Relaxed structures: R-3m KErS2(0001) on Pmn21 Ag3AsS4(010)

4 cells of KErS2(0001) on 1 of Ag3AsS4(010), with [1-100] along [001]; the film is strained by −2.9% and −4.9% in the plane and +2.9% along its normal. The learned potential PET-MAD placed the film on the substrate, for up to three pairs of terminations. DFT then relaxed up to 6 Å on each side of the interface, with the rest of the substrate held and the rest of the film rigid, and the same atoms of each slab alone.

The strained slab of R-3m KErS2(0001) alone (12 Er, 12 K and 24 S atoms), relaxed in r2SCAN+rVV10:
48
Lattice="6.5578 0 0 0 7.7247 0 0 0 35.84" pbc="T T F"
K 5.649 1.894 7.05
K 5.646 5.757 7.049
S 1.311 1.895 8.917
S 4.55 3.826 8.923
S 1.311 5.757 8.917
S 4.55 7.689 8.923
Er 0.228 3.826 10.445
Er 0.228 7.688 10.446
Er 3.473 1.895 10.46
Er 3.473 5.757 10.459
S 5.686 1.895 11.976
S 2.412 3.826 11.989
S 5.686 5.757 11.976
S 2.412 7.688 11.989
K 1.335 1.895 14.182
K 4.614 3.826 14.182
K 1.335 5.758 14.182
K 4.614 7.689 14.182
S 3.512 1.896 16.387
S 0.234 3.827 16.387
S 3.512 5.758 16.387
S 0.234 7.689 16.387
Er 5.706 1.895 17.922
Er 2.427 3.827 17.922
Er 5.706 5.758 17.922
Er 2.427 7.689 17.922
S 1.343 1.896 19.456
S 4.622 3.827 19.456
S 1.343 5.758 19.456
S 4.622 7.689 19.456
K 3.521 1.895 21.66
K 0.242 3.826 21.66
K 3.521 5.758 21.66
K 0.242 7.689 21.66
S 5.726 1.896 23.833
S 2.436 3.827 23.822
S 5.726 5.758 23.833
S 2.436 7.689 23.822
Er 1.375 1.891 25.397
Er 4.626 3.824 25.398
Er 1.375 5.753 25.397
Er 4.626 7.686 25.398
S 3.541 1.896 26.955
S 0.297 3.826 26.962
S 3.541 5.758 26.955
S 0.297 7.688 26.962
K 5.749 1.893 28.869
K 5.749 5.755 28.869
